Relaxed surfaces of Tc5Si3 (Pbam)

Miller indices refer to the conventional cell with roughly a = 5.3 Å, b = 9.9 Å, c = 4.1 Å. A slab's termination, or an adsorbate's site, needn't be the most stable one. Unless it was free, the lattice is the bulk crystal's, which may come from another functional.

A (001) slab (18 Si and 30 Tc atoms), relaxed in r2SCAN with the first 16 atoms held:
48
Lattice="5.1604 0 0 0 9.8058 0 0 0 24.951" pbc="T T F"
Tc 0 0 11.424
Si 2.58 0 11.424
Tc 3.437 2.31 11.424
Tc 0.857 2.593 11.424
Si 0 4.903 11.424
Tc 2.58 4.903 11.424
Tc 4.303 7.213 11.424
Tc 1.723 7.496 11.424
Tc 1.739 1.183 13.527
Si 4.401 1.16 13.527
Si 1.821 3.743 13.527
Tc 4.319 3.72 13.527
Tc 0.841 6.086 13.527
Si 3.34 6.063 13.527
Si 0.759 8.646 13.527
Tc 3.422 8.623 13.527
Si 2.58 0 7.071
Si 0 4.903 7.071
Tc 0 0 7.297
Tc 3.632 2.421 7.264
Tc 1.051 2.483 7.264
Tc 2.58 4.903 7.296
Tc 4.109 7.323 7.264
Tc 1.528 7.385 7.264
Tc 1.782 1.176 9.293
Tc 4.363 3.727 9.293
Tc 0.798 6.079 9.293
Tc 3.378 8.63 9.293
Si 4.43 1.17 9.381
Si 1.85 3.733 9.381
Si 3.31 6.073 9.381
Si 0.73 8.636 9.381
Tc 0 0 15.62
Tc 3.449 2.301 15.588
Tc 0.869 2.602 15.589
Tc 2.58 4.903 15.62
Tc 4.292 7.204 15.589
Tc 1.712 7.505 15.588
Si 2.58 0 15.747
Si 0 4.903 15.75
Si 4.349 1.044 17.724
Tc 1.738 1.317 17.691
Tc 4.315 3.586 17.69
Si 1.766 3.86 17.723
Si 3.394 5.946 17.723
Tc 0.846 6.22 17.69
Tc 3.422 8.489 17.691
Si 0.811 8.762 17.724
